Relaxed structures: I-42d CuAlTe2(110) on P63/mmc WSe2(0001)

2 cells of CuAlTe2(110) on 11 of WSe2(0001), with [1-10] along [5-4-10]; the film is strained by +4.1% and −2.1% in the plane and −0.2% along its normal. The learned potential PET-MAD placed the film on the substrate, for up to three pairs of terminations. DFT then relaxed up to 6 Å on each side of the interface, with the rest of the substrate held and the rest of the film rigid, and the same atoms of each slab alone.

The interface (18 Al, 18 Cu, 88 Se, 36 Te and 44 W atoms), relaxed in r2SCAN+rVV10:
204
Lattice="-1.6497 8.5719 0 -11.5476 -2.8573 0 0 0 57.6" pbc="T T F"
Se -9.892 -1.912 6.769
Se -11.541 0.946 6.769
Se -8.242 0.946 6.769
Se -4.943 0.946 6.769
Se -1.643 0.946 6.769
Se -9.892 3.803 6.769
Se -6.592 3.803 6.769
Se -3.293 3.803 6.769
Se -8.242 6.66 6.769
Se -4.943 6.66 6.769
Se -1.643 6.66 6.769
W -11.544 -0.959 8.433
W -8.245 -0.959 8.433
W -4.945 -0.959 8.433
W -9.894 1.898 8.433
W -6.595 1.898 8.433
W -3.296 1.898 8.433
W -11.544 4.755 8.433
W -8.245 4.755 8.433
W -4.945 4.755 8.433
W -1.646 4.755 8.433
W -3.296 7.613 8.433
Se -9.894 -1.912 10.093
Se -11.544 0.945 10.093
Se -8.245 0.945 10.093
Se -4.945 0.945 10.093
Se -1.646 0.945 10.093
Se -9.894 3.803 10.093
Se -6.595 3.802 10.093
Se -3.296 3.802 10.093
Se -8.245 6.66 10.093
Se -4.945 6.66 10.093
Se -1.646 6.66 10.093
Se -11.548 -0.952 13.409
Se -8.248 -0.952 13.409
Se -4.949 -0.952 13.409
Se -9.898 1.905 13.409
Se -6.599 1.905 13.409
Se -3.299 1.905 13.409
Se -11.548 4.762 13.409
Se -8.248 4.762 13.409
Se -4.949 4.762 13.409
Se -1.65 4.762 13.409
Se -3.299 7.619 13.409
W -9.898 -1.905 15.075
W -11.548 0.952 15.075
W -8.248 0.952 15.075
W -4.949 0.952 15.075
W -1.65 0.952 15.075
W -9.898 3.81 15.075
W -6.599 3.81 15.075
W -3.299 3.81 15.075
W -8.248 6.667 15.075
W -4.949 6.667 15.075
W -1.65 6.667 15.075
Se -11.548 -0.952 16.742
Se -8.248 -0.952 16.742
Se -4.949 -0.952 16.742
Se -9.898 1.905 16.742
Se -6.599 1.905 16.742
Se -3.299 1.905 16.742
Se -11.548 4.762 16.742
Se -8.248 4.762 16.742
Se -4.949 4.762 16.742
Se -1.65 4.762 16.742
Se -3.299 7.619 16.742
Se -9.898 -1.905 19.951
Se -11.548 0.952 19.951
Se -8.248 0.952 19.951
Se -4.949 0.952 19.951
Se -1.65 0.952 19.951
Se -9.898 3.81 19.951
Se -6.599 3.81 19.951
Se -3.299 3.81 19.951
Se -8.248 6.667 19.951
Se -4.949 6.667 19.951
Se -1.65 6.667 19.951
W -11.548 -0.952 21.617
W -8.248 -0.952 21.617
W -4.949 -0.952 21.617
W -9.898 1.905 21.617
W -6.599 1.905 21.617
W -3.299 1.905 21.617
W -11.548 4.762 21.617
W -8.248 4.762 21.617
W -4.949 4.762 21.617
W -1.65 4.762 21.617
W -3.299 7.619 21.617
Se -9.898 -1.905 23.283
Se -11.548 0.952 23.283
Se -8.248 0.952 23.283
Se -4.949 0.952 23.283
Se -1.65 0.952 23.283
Se -9.898 3.81 23.283
Se -6.599 3.81 23.283
Se -3.299 3.81 23.283
Se -8.248 6.667 23.283
Se -4.949 6.667 23.283
Se -1.65 6.667 23.283
Se -11.567 -0.959 26.57
Se -8.271 -0.965 26.571
Se -4.973 -0.964 26.562
Se -9.918 1.9 26.567
Se -6.622 1.897 26.566
Se -3.315 1.898 26.562
Se -4.973 4.748 26.565
Se -11.563 4.758 26.569
Se -8.267 4.754 26.572
Se -1.673 4.757 26.563
Se -3.32 7.616 26.562
W -9.919 -1.912 28.241
W -8.274 0.939 28.232
W -4.964 0.944 28.223
W -1.672 0.946 28.236
W -11.569 0.95 28.23
W -9.916 3.801 28.237
W -6.621 3.8 28.24
W -3.323 3.799 28.231
W -8.271 6.658 28.238
W -4.969 6.655 28.223
W -1.672 6.665 28.228
Se -8.27 -0.96 29.91
Se -4.961 -0.958 29.886
Se -11.571 -0.949 29.898
Se -9.919 1.897 29.905
Se -6.616 1.881 29.883
Se -3.321 1.897 29.905
Se -11.567 4.75 29.901
Se -8.269 4.755 29.91
Se -4.968 4.756 29.902
Se -1.676 4.762 29.883
Se -3.326 7.607 29.894
Te -0.028 0.055 33.23
Te -6.662 3.022 33.271
Te -5.878 -1.285 33.475
Te -0.893 4.339 33.482
Cu -5.239 1.13 34.11
Cu -11.788 3.895 34.095
Al -10.987 -0.561 34.245
Al -6.007 5.284 34.2
Cu -1.185 0.02 35.498
Cu -7.837 2.762 35.526
Te -3.256 1.585 35.627
Te -9.843 4.411 35.637
Al -7.259 -1.649 35.67
Te -9.012 0.303 35.686
Al -2.312 4.089 35.661
Te -4.04 6.072 35.685
Cu -10.499 -0.211 37.738
Te -6.558 3.069 37.744
Cu -5.54 5.491 37.721
Te -11.503 -2.631 37.754
Te -5.756 -1.296 37.822
Al -4.724 1.177 37.777
Te -12.364 1.572 37.821
Al -11.324 4.04 37.776
Cu -7.218 -1.67 39.901
Al -1.434 -0.225 39.906
Te -9.045 0.154 39.861
Te -3.29 1.639 39.937
Al -8.033 2.632 39.906
Cu -2.27 4.045 39.901
Te -9.889 4.496 39.937
Te -4.096 5.868 39.861
Te -5.765 -1.219 41.985
Al -10.508 -0.226 42.016
Cu -4.744 1.186 42.019
Te -12.364 1.638 41.985
Cu -11.342 4.043 42.019
Al -5.559 5.489 42.016
Te -11.519 -2.704 42.063
Te -6.57 3.01 42.063
Cu -1.445 -0.241 44.146
Te -3.272 1.582 44.105
Cu -8.043 2.616 44.146
Te -9.87 4.44 44.105
Al -7.208 -1.654 44.151
Te -9.064 0.21 44.181
Al -2.259 4.061 44.151
Te -4.115 5.924 44.181
Te -11.563 -2.653 46.23
Te -6.614 3.062 46.23
Te -5.705 -1.258 46.292
Cu -10.493 -0.264 46.319
Al -4.733 1.238 46.254
Te -12.304 1.599 46.292
Al -11.331 4.095 46.254
Cu -5.544 5.45 46.319
Al -1.47 -0.285 48.399
Te -8.93 0.063 48.356
Te -3.26 1.651 48.377
Al -8.069 2.573 48.399
Te -9.858 4.508 48.377
Te -3.981 5.777 48.356
Cu -1.911 3.947 48.573
Cu -8.509 6.804 48.573
Al -11.155 -0.141 49.7
Al -6.206 5.574 49.7
Cu -5.22 1.092 49.881
Cu -11.819 3.949 49.881
Te -0.1 0.262 50.538
Te -6.698 3.12 50.538
Te -5.853 -1.157 50.844
Te -0.904 4.557 50.844

The strained slab of I-42d CuAlTe2(110) alone (18 Al, 18 Cu and 36 Te atoms), relaxed in r2SCAN+rVV10:
72
Lattice="-1.6497 8.5719 0 -11.5476 -2.8573 0 0 0 30.72" pbc="T T F"
Te -0.066 0.135 6.558
Te -6.663 2.991 6.556
Te -5.863 -1.274 6.831
Te -0.915 4.441 6.832
Al -10.985 -0.468 7.529
Cu -5.256 1.148 7.515
Cu -11.856 4.005 7.516
Al -6.037 5.245 7.529
Cu -1.221 -0.089 8.833
Cu -7.816 2.773 8.831
Al -7.268 -1.632 9.007
Te -9.026 0.32 9.035
Te -3.241 1.568 8.986
Al -2.319 4.081 9.008
Te -9.84 4.427 8.985
Te -4.077 6.032 9.036
Te -11.523 -2.643 11.08
Cu -10.517 -0.222 11.082
Al -4.733 1.186 11.118
Te -6.574 3.073 11.081
Al -11.332 4.043 11.117
Cu -5.569 5.494 11.083
Te -5.772 -1.281 11.165
Te -12.37 1.575 11.165
Cu -7.232 -1.666 13.241
Al -1.448 -0.221 13.246
Te -9.059 0.158 13.2
Al -8.047 2.636 13.246
Cu -2.283 4.049 13.241
Te -4.11 5.872 13.2
Te -3.304 1.642 13.277
Te -9.902 4.5 13.277
Te -5.779 -1.215 15.325
Te -12.377 1.642 15.325
Te -11.533 -2.701 15.403
Al -10.522 -0.222 15.356
Cu -4.757 1.19 15.359
Te -6.584 3.014 15.403
Cu -11.356 4.047 15.359
Al -5.573 5.493 15.356
Te -3.285 1.586 17.445
Te -9.884 4.443 17.445
Al -7.222 -1.65 17.491
Cu -1.458 -0.237 17.486
Te -9.077 0.214 17.521
Cu -8.057 2.62 17.486
Al -2.273 4.065 17.491
Te -4.128 5.928 17.521
Te -11.576 -2.649 19.57
Te -5.718 -1.254 19.632
Al -4.746 1.242 19.593
Te -12.317 1.603 19.632
Te -6.627 3.065 19.57
Al -11.345 4.099 19.593
Cu -10.507 -0.261 19.659
Cu -5.558 5.454 19.659
Al -1.484 -0.281 21.739
Te -8.944 0.066 21.696
Te -3.273 1.654 21.716
Al -8.083 2.576 21.739
Te -9.872 4.512 21.716
Te -3.995 5.781 21.696
Cu -1.924 3.95 21.913
Cu -8.523 6.808 21.913
Al -11.168 -0.137 23.04
Al -6.219 5.578 23.04
Cu -5.233 1.095 23.221
Cu -11.832 3.953 23.221
Te -0.113 0.266 23.878
Te -6.712 3.123 23.878
Te -5.866 -1.154 24.184
Te -0.917 4.561 24.184
